Relaxed crystal structures

Sc2S5 (Fmmm), relaxed in r2SCAN+rVV10:
{"group": "Fmmm", "cell": {"a": 6.629, "b": 7.873, "c": 12.68}, "sites": [["Sc", "8e", 0.25, 0.25, 0], ["S", "4a", 0, 0, 0], ["S", "16m", 0, 0.1326, 0.3602]]}

Sc2S5 (Immm), relaxed in r2SCAN+rVV10:
{"group": "Immm", "cell": {"a": 10.645, "b": 8.947, "c": 3.543}, "sites": [["Sc", "4f", 0.6762, 0.5, 0], ["S", "2a", 0, 0, 0], ["S", "8n", 0.3168, 0.1176, 0]]}

La2S5 (Immm), relaxed in r2SCAN+rVV10:
{"group": "Immm", "cell": {"a": 11.305, "b": 8.371, "c": 4.094}, "sites": [["La", "4f", 0.6851, 0.5, 0], ["S", "2a", 0, 0, 0], ["S", "8n", 0.3393, 0.1233, 0]]}

Sc2S5 (P-1), relaxed in r2SCAN+rVV10:
{"group": "P-1", "cell": {"a": 7.115, "b": 5.09, "c": 9.073, "alpha": 93.46, "beta": 78.49, "gamma": 90.25}, "sites": [["Sc", "2i", 0.8442, 0.7645, 0.1156], ["Sc", "2i", 0.3432, 0.7723, 0.1255], ["S", "2i", 0.847, 0.255, 0.0751], ["S", "2i", 0.3577, 0.2646, 0.097], ["S", "2i", 0.022, 0.6797, 0.3338], ["S", "2i", 0.5588, 0.6884, 0.3352], ["S", "2i", 0.778, 0.9227, 0.3948]]}

Sc2S5 (P-1), relaxed in r2SCAN+rVV10:
{"group": "P-1", "cell": {"a": 6.435, "b": 6.447, "c": 13.808, "alpha": 96.4, "beta": 76.94, "gamma": 120.24}, "sites": [["S", "1a", 0, 0, 0], ["S", "2i", 0.3332, 0.6661, 0], ["Sc", "2i", 0.605, -0.0018, 0.1259], ["Sc", "2i", -0.0623, 0.6655, 0.1259], ["Sc", "2i", 0.2719, 0.3324, 0.1262], ["S", "2i", 0.2281, -0.0017, 0.2155], ["S", "2i", -0.106, 0.3325, 0.2172], ["S", "2i", 0.5607, 0.6656, 0.2178], ["S", "2i", 0.1925, 0.9484, 0.5711], ["S", "2i", 0.8818, 0.6679, 0.5272], ["S", "2i", 0.6494, 0.8095, 0.5446]]}

Sc2S5 (P-1), relaxed in r2SCAN+rVV10:
{"group": "P-1", "cell": {"a": 6.376, "b": 6.426, "c": 38.96, "alpha": 87.86, "beta": 92.44, "gamma": 119.83}, "sites": [["S", "1a", 0, 0, 0], ["S", "2i", 0.3217, 0.6446, 0], ["Sc", "2i", 0.0056, 0.6674, 0.0381], ["Sc", "2i", 0.3465, 0.3242, 0.0382], ["S", "2i", 0.3312, -0.0185, 0.0762], ["S", "2i", 0.0362, 0.337, 0.0763], ["S", "2i", 0.6831, 0.6585, 0.0764], ["Sc", "2i", 0.0206, -0.0067, 0.1143], ["Sc", "2i", 0.3599, 0.6511, 0.1144], ["S", "2i", 0.6898, -0.0366, 0.1526], ["S", "2i", 0.0467, 0.6762, 0.1526], ["S", "2i", 0.364, 0.3172, 0.153], ["Sc", "2i", 0.3786, -0.0132, 0.1907], ["Sc", "2i", 0.7068, 0.6392, 0.1907], ["S", "2i", 0.049, -0.039, 0.2292], ["S", "2i", 0.3967, 0.6558, 0.2291], ["S", "2i", 0.7099, 0.3087, 0.2288], ["Sc", "2i", 0.7255, -0.0329, 0.2724], ["Sc", "2i", 0.062, 0.6385, 0.2725], ["Sc", "2i", 0.3939, 0.3023, 0.2722], ["S", "2i", 0.3998, -0.0331, 0.3046], ["S", "2i", 0.0651, 0.2985, 0.303], ["S", "2i", 0.7316, 0.6309, 0.3045], ["S", "2i", 0.226, 0.2167, 0.4255], ["S", "2i", 0.8921, 0.9436, 0.4084], ["S", "2i", 0.6667, 0.0822, 0.4156], ["S", "2i", 0.7623, 0.335, 0.3763], ["S", "2i", 0.0981, 0.61, 0.3919], ["S", "2i", 0.3244, 0.4692, 0.3861], ["S", "2i", 0.2308, 0.4393, 0.525], ["S", "2i", 0.8965, 0.1675, 0.5081], ["S", "2i", 0.6707, 0.3069, 0.5144]]}

Sc2S3 (C2/c), relaxed in r2SCAN+rVV10:
{"group": "C2/c", "cell": {"a": 6.439, "b": 10.928, "c": 6.336, "beta": 109.81}, "sites": [["Sc", "4e", 0, 0.2441, 0.25], ["Sc", "4e", 0, 0.5874, 0.25], ["S", "4c", 0.25, 0.25, 0], ["S", "8f", 0.2335, 0.4125, 0.4999]]}

Sc2S3 (R-3c), relaxed in r2SCAN+rVV10:
{"group": "R-3c", "cell": {"a": 6.434, "c": 17.565}, "sites": [["Sc", "12c", 0, 0, 0.3463], ["S", "18e", 0.3093, 0, 0.25]]}

Sc2S5 (P-1), relaxed in r2SCAN+rVV10:
{"group": "P-1", "cell": {"a": 6.368, "b": 6.344, "c": 35.873, "alpha": 85.2, "beta": 86.47, "gamma": 70.92}, "sites": [["Sc", "2i", -0.0056, 0.2396, 0.0258], ["S", "2i", 0.2332, 0.4929, 0.0271], ["S", "2i", 0.755, 0.9853, 0.0271], ["Sc", "2i", -0.017, 0.7186, 0.0783], ["Sc", "2i", 0.4837, 0.2197, 0.0754], ["S", "2i", 0.742, 0.4605, 0.0772], ["S", "2i", 0.2246, 0.9773, 0.0772], ["Sc", "2i", -0.028, 0.1979, 0.1296], ["S", "2i", 0.2264, 0.439, 0.1269], ["S", "2i", 0.7187, 0.959, 0.127], ["Sc", "2i", 0.4614, 0.1789, 0.178], ["S", "2i", 0.7127, 0.4169, 0.1815], ["S", "2i", 0.2091, 0.9373, 0.1815], ["Sc", "2i", -0.0525, 0.1552, 0.2336], ["Sc", "2i", 0.4504, 0.6588, 0.2324], ["S", "2i", 0.2018, 0.4089, 0.23], ["S", "2i", 0.6944, 0.9105, 0.2308], ["Sc", "2i", 0.4329, 0.1467, 0.2762], ["S", "2i", 0.6745, 0.3758, 0.2821], ["S", "2i", 0.2047, 0.8968, 0.2821], ["S", "2i", 0.2838, 0.2495, 0.3493], ["S", "2i", 0.2311, 0.2203, 0.4785], ["S", "2i", 0.4768, 0.4785, 0.4125], ["S", "2i", 0.0118, 0.0207, 0.4126], ["S", "2i", 0.2981, 0.5512, 0.365], ["S", "2i", -0.0266, 0.2242, 0.3645], ["S", "2i", 0.2673, 0.5213, 0.4595], ["S", "2i", -0.0613, 0.2094, 0.4586]]}

Sc2S5 (C2), relaxed in r2SCAN+rVV10:
{"group": "C2", "cell": {"a": 10.384, "b": 7.365, "c": 43.147, "beta": 96.45}, "sites": [["S", "2a", 0, 0.235, 0], ["S", "2a", 0, 0.75, 0], ["Sc", "4c", 0.2505, 0.2425, 0.0012], ["Sc", "4c", 0.02, -0.0075, 0.0429], ["S", "4c", 0.2653, -0.0146, 0.0416], ["S", "4c", 0.7736, -0.0003, 0.0416], ["Sc", "4c", 0.29, 0.7425, 0.0856], ["S", "4c", 0.0366, 0.2354, 0.0868], ["S", "4c", 0.0445, 0.7496, 0.0868], ["Sc", "4c", 0.0605, -0.0074, 0.1295], ["Sc", "4c", 0.5594, -0.0075, 0.1271], ["S", "4c", 0.31, -0.0156, 0.1285], ["S", "4c", 0.81, 0.0006, 0.1285], ["Sc", "4c", 0.3304, 0.7425, 0.172], ["S", "4c", 0.0758, 0.2493, 0.1701], ["S", "4c", 0.083, 0.7357, 0.17], ["Sc", "4c", 0.5993, -0.0071, 0.2127], ["S", "4c", 0.3553, -0.0132, 0.2152], ["S", "4c", 0.8456, -0.002, 0.2152], ["Sc", "4c", 0.3697, 0.243, 0.2576], ["Sc", "4c", 0.8718, 0.2426, 0.2585], ["S", "4c", 0.1211, 0.2469, 0.2569], ["S", "4c", 0.1185, 0.7418, 0.2562], ["Sc", "4c", 0.6381, -0.0022, 0.295], ["S", "4c", 0.4011, -0.0058, 0.2986], ["S", "4c", 0.8766, -0.0098, 0.2989], ["S", "4c", 0.116, 0.5092, 0.3584], ["S", "4c", 0.1416, 0.9412, 0.3469], ["S", "4c", 0.2781, 0.5182, 0.3919], ["S", "4c", 0.2917, 0.9551, 0.383], ["S", "4c", 0.3935, 0.7194, 0.3769], ["S", "4c", 1.0215, 0.7528, 0.3644], ["S", "4c", 0.9769, 0.6113, 0.4465], ["S", "4c", 0.267, 0.1304, 0.4999], ["S", "4c", 0.1422, 0.7552, 0.4611], ["S", "4c", 0.8213, 0.7504, 0.4603]]}

Sc2S5 (Cc), relaxed in r2SCAN+rVV10:
{"group": "Cc", "cell": {"a": 7.094, "b": 12.905, "c": 7.169, "beta": 114.39}, "sites": [["Sc", "4a", -0.1025, 0.2825, 0.2603], ["Sc", "4a", 0, 0.6122, 0.25], ["S", "4a", 0.2408, 0.2461, -0.0025], ["S", "4a", 0.2223, 0.3638, 0.5165], ["S", "4a", 0.1998, 0.5113, 0.6145], ["S", "4a", 0.7175, 0.5423, 0.63], ["S", "4a", 0.72, 0.6406, 0.4]]}

Sc2S5 (C2), relaxed in r2SCAN+rVV10:
{"group": "C2", "cell": {"a": 5.09, "b": 5.13, "c": 10.506, "beta": 93.95}, "sites": [["Sc", "4c", 0.2347, 0, 0.3356], ["S", "2a", 0, 0.9331, 0], ["S", "4c", 0.0639, 0.6964, 0.1584], ["S", "4c", 0.2386, 0.4936, 0.4049]]}

Sc2S5 (Imm2), relaxed in r2SCAN+rVV10:
{"group": "Imm2", "cell": {"a": 3.525, "b": 20.732, "c": 3.789}, "sites": [["Sc", "4d", 0, 0.3314, 0], ["S", "2a", 0, 0, 0.2713], ["S", "4d", 0, 0.0793, 0.6111], ["S", "4d", 0, 0.201, 0.9985]]}

Sc2S5 (C2/c), relaxed in r2SCAN+rVV10:
{"group": "C2/c", "cell": {"a": 14.136, "b": 6.123, "c": 6.751, "beta": 113.43}, "sites": [["Sc", "8f", 0.1053, 0.1988, 0.0243], ["S", "4e", 0, 0.0916, 0.25], ["S", "8f", 0.0947, 0.4012, 0.6887], ["S", "8f", 0.2064, 0.1651, 0.7322]]}

La2S5 (P42/mnm), relaxed in r2SCAN+rVV10:
{"group": "P4_2/mnm", "cell": {"a": 9.358, "c": 4.232}, "sites": [["La", "4f", 0.3492, 0.3492, 0], ["S", "2a", 0, 0, 0], ["S", "8i", 0.2005, 0.6408, 0]]}
